Relaxed structures: Pnma PbBi2S4(001) on F-43m InP(110)

1 cell of PbBi2S4(001) on 2 of InP(110), with [010] along [1-10]; the film is strained by +2.0% and +0.2% in the plane and −0.8% along its normal. The learned potential PET-MAD placed the film on the substrate, for up to three pairs of terminations. DFT then relaxed up to 6 Å on each side of the interface, with the rest of the substrate held and the rest of the film rigid, and the same atoms of each slab alone.

The interface (16 Bi, 22 In, 22 P, 8 Pb and 32 S atoms), relaxed in r2SCAN+rVV10:
100
Lattice="4.162 0 0 0 11.772 0 0 0 64" pbc="T T F"
P 2.079 4.235 6.661
P 2.079 10.121 6.661
In 4.16 5.468 7.322
In 4.16 11.354 7.322
In 2.084 2.93 8.881
In 2.084 8.816 8.881
P 0.002 1.466 8.981
P 0.002 7.352 8.981
P 2.082 4.383 11.015
P 2.082 10.269 11.015
In 0.002 5.865 11.075
In 0.002 11.752 11.075
P 0 1.472 13.121
In 2.081 2.943 13.121
P 0 7.358 13.121
In 2.081 8.829 13.121
In 0 0 15.202
P 2.081 4.415 15.202
In 0 5.886 15.202
P 2.081 10.3 15.202
P 0 1.472 17.283
In 2.081 2.943 17.283
P 0 7.358 17.283
In 2.081 8.829 17.283
In 0 0 19.364
P 2.081 4.415 19.364
In 0 5.886 19.364
P 2.081 10.3 19.364
P 0 1.472 21.445
In 2.081 2.943 21.445
P 0 7.358 21.445
In 2.081 8.829 21.445
P 2.083 4.419 23.538
In 0.002 5.902 23.518
P 2.091 10.274 23.544
In 0.01 11.723 23.495
In 2.098 2.795 25.506
P 4.158 7.475 25.522
P 0.014 1.371 25.603
In 2.071 8.958 25.757
In 0.073 5.868 27.419
P 2.152 4.404 27.499
In 0.018 0.079 27.822
P 2.098 10.277 27.916
S 2.164 3.563 29.428
S 0.123 6.935 29.638
Pb 0.569 9.66 30.341
Bi 0.096 1.703 30.357
S 2.183 0.135 31.239
Bi 2.211 5.952 31.256
S 2.218 8.457 32.323
S 0.132 5.068 32.918
S 0.119 1.692 33.864
Bi 2.195 0.04 34.139
Bi 0.176 7.695 34.283
Pb 2.218 3.993 34.869
S 0.136 9.999 35.582
S 2.219 6.693 35.735
S 2.215 0.809 36.824
S 0.137 4.105 36.981
Pb 2.218 9.883 37.684
Bi 0.131 1.822 38.323
Bi 2.215 5.732 38.442
S 0.136 7.525 38.559
S 0.135 10.896 39.705
S 2.213 2.893 40.056
S 2.214 6.261 41.2
Bi 0.131 8.048 41.312
Bi 2.212 0.182 41.44
Pb 0.131 3.907 42.086
S 2.213 9.671 42.781
S 0.13 1.205 42.939
S 0.136 7.09 44.019
S 2.213 3.784 44.181
Pb 0.129 9.786 44.885
Bi 2.219 6.075 45.512
Bi 0.134 2.158 45.644
S 2.214 0.368 45.765
S 2.215 8.769 46.909
S 0.137 5.012 47.252
S 0.135 1.632 48.406
Bi 2.217 11.62 48.525
Bi 0.136 7.716 48.645
Pb 2.218 3.993 49.273
S 0.136 9.999 49.986
S 2.219 6.693 50.139
S 2.215 0.809 51.228
S 0.137 4.105 51.385
Pb 2.218 9.883 52.088
Bi 0.131 1.84 52.622
S 0.138 7.554 52.942
Bi 2.219 5.82 53.042
S 0.135 10.82 54.072
S 2.214 3.054 54.416
Bi 0.136 8.433 55.636
S 2.218 6.374 55.691
Bi 2.216 0.19 55.959
Pb 0.136 3.814 56.181
S 2.215 9.664 57.115
S 0.135 1.293 57.336

The strained slab of Pnma PbBi2S4(001) alone (16 Bi, 8 Pb and 32 S atoms), relaxed in r2SCAN+rVV10:
56
Lattice="4.162 0 0 0 11.772 0 0 0 40.96" pbc="T T F"
S 0.144 7.201 6.64
S 2.225 3.78 6.865
Pb 0.144 9.727 7.791
Bi 2.225 6.091 8.003
S 2.224 0.485 8.276
Bi 0.143 2.551 8.339
S 2.225 8.956 9.554
S 0.144 4.944 9.892
Bi 2.224 11.707 10.946
S 0.143 1.687 11.031
Bi 0.145 7.739 11.345
Pb 2.225 4.005 11.868
S 0.143 10.011 12.58
S 2.226 6.706 12.733
S 2.222 0.822 13.823
S 0.144 4.118 13.979
Pb 2.225 9.895 14.683
Bi 0.139 1.835 15.321
Bi 2.222 5.745 15.44
S 0.143 7.537 15.557
S 0.142 10.909 16.704
S 2.22 2.906 17.054
S 2.221 6.274 18.198
Bi 0.138 8.061 18.311
Bi 2.219 0.195 18.438
Pb 0.138 3.92 19.084
S 2.22 9.684 19.779
S 0.138 1.218 19.937
S 0.143 7.103 21.017
S 2.22 3.797 21.179
Pb 0.136 9.798 21.884
Bi 2.226 6.088 22.511
Bi 0.141 2.171 22.642
S 2.221 0.38 22.764
S 2.222 8.782 23.907
S 0.144 5.025 24.25
S 0.142 1.645 25.405
Bi 2.224 11.633 25.523
Bi 0.143 7.729 25.643
Pb 2.225 4.005 26.272
S 0.143 10.011 26.984
S 2.226 6.706 27.137
S 2.222 0.822 28.227
S 0.144 4.118 28.383
Pb 2.225 9.895 29.087
Bi 0.138 1.852 29.621
S 0.145 7.567 29.94
Bi 2.226 5.833 30.041
S 0.142 10.833 31.071
S 2.221 3.066 31.415
Bi 0.143 8.446 32.634
S 2.225 6.387 32.689
Bi 2.223 0.203 32.958
Pb 0.143 3.826 33.18
S 2.222 9.677 34.113
S 0.142 1.306 34.334
